Relaxed crystal structures

Sc3Ni20B6 (Fm-3m), relaxed in r2SCAN:
{"group": "Fm-3m", "cell": {"a": 10.541}, "sites": [["Sc", "4a", 0, 0, 0], ["Sc", "8c", 0.25, 0.25, 0.25], ["Ni", "32f", 0.3858, 0.3858, 0.3858], ["Ni", "48h", 0, 0.1717, 0.1717], ["B", "24e", 0.2677, 0, 0]]}

Ni20Si3B6 (Fm-3m), relaxed in r2SCAN:
{"group": "Fm-3m", "cell": {"a": 10.325}, "sites": [["Si", "4a", 0, 0, 0], ["Si", "8c", 0.25, 0.25, 0.25], ["Ni", "32f", 0.3788, 0.3788, 0.3788], ["Ni", "48h", 0, 0.1676, 0.1676], ["B", "24e", 0.2772, 0, 0]]}

V20B6C3 (Amm2), relaxed in r2SCAN:
{"group": "Amm2", "cell": {"a": 2.957, "b": 2.997, "c": 70.237}, "sites": [["V", "2a", 0, 0, 0], ["V", "2b", 0.5, 0, 0.0335], ["V", "2a", 0, 0, 0.5568], ["V", "2b", 0.5, 0, 0.5906], ["V", "2a", 0, 0, 0.1138], ["V", "2b", 0.5, 0, 0.1474], ["V", "2a", 0, 0, 0.6735], ["V", "2b", 0.5, 0, 0.2026], ["V", "2a", 0, 0, 0.7226], ["V", "2b", 0.5, 0, 0.244], ["V", "2a", 0, 0, 0.7654], ["V", "2b", 0.5, 0, 0.2852], ["V", "2a", 0, 0, 0.8129], ["V", "2b", 0.5, 0, 0.3409], ["V", "2a", 0, 0, 0.8608], ["V", "2b", 0.5, 0, 0.3818], ["V", "2a", 0, 0, 0.9036], ["V", "2b", 0.5, 0, 0.4247], ["V", "2a", 0, 0, 0.9447], ["V", "2b", 0.5, 0, 0.4739], ["B", "2b", 0.5, 0, 0.5091], ["B", "2a", 0, 0, 0.5238], ["B", "2b", 0.5, 0, 0.0665], ["B", "2a", 0, 0, 0.0808], ["B", "2b", 0.5, 0, 0.6236], ["B", "2a", 0, 0, 0.6383], ["C", "2b", 0.5, 0, 0.1752], ["C", "2b", 0.5, 0, 0.3131], ["C", "2a", 0, 0, 0.9721]]}
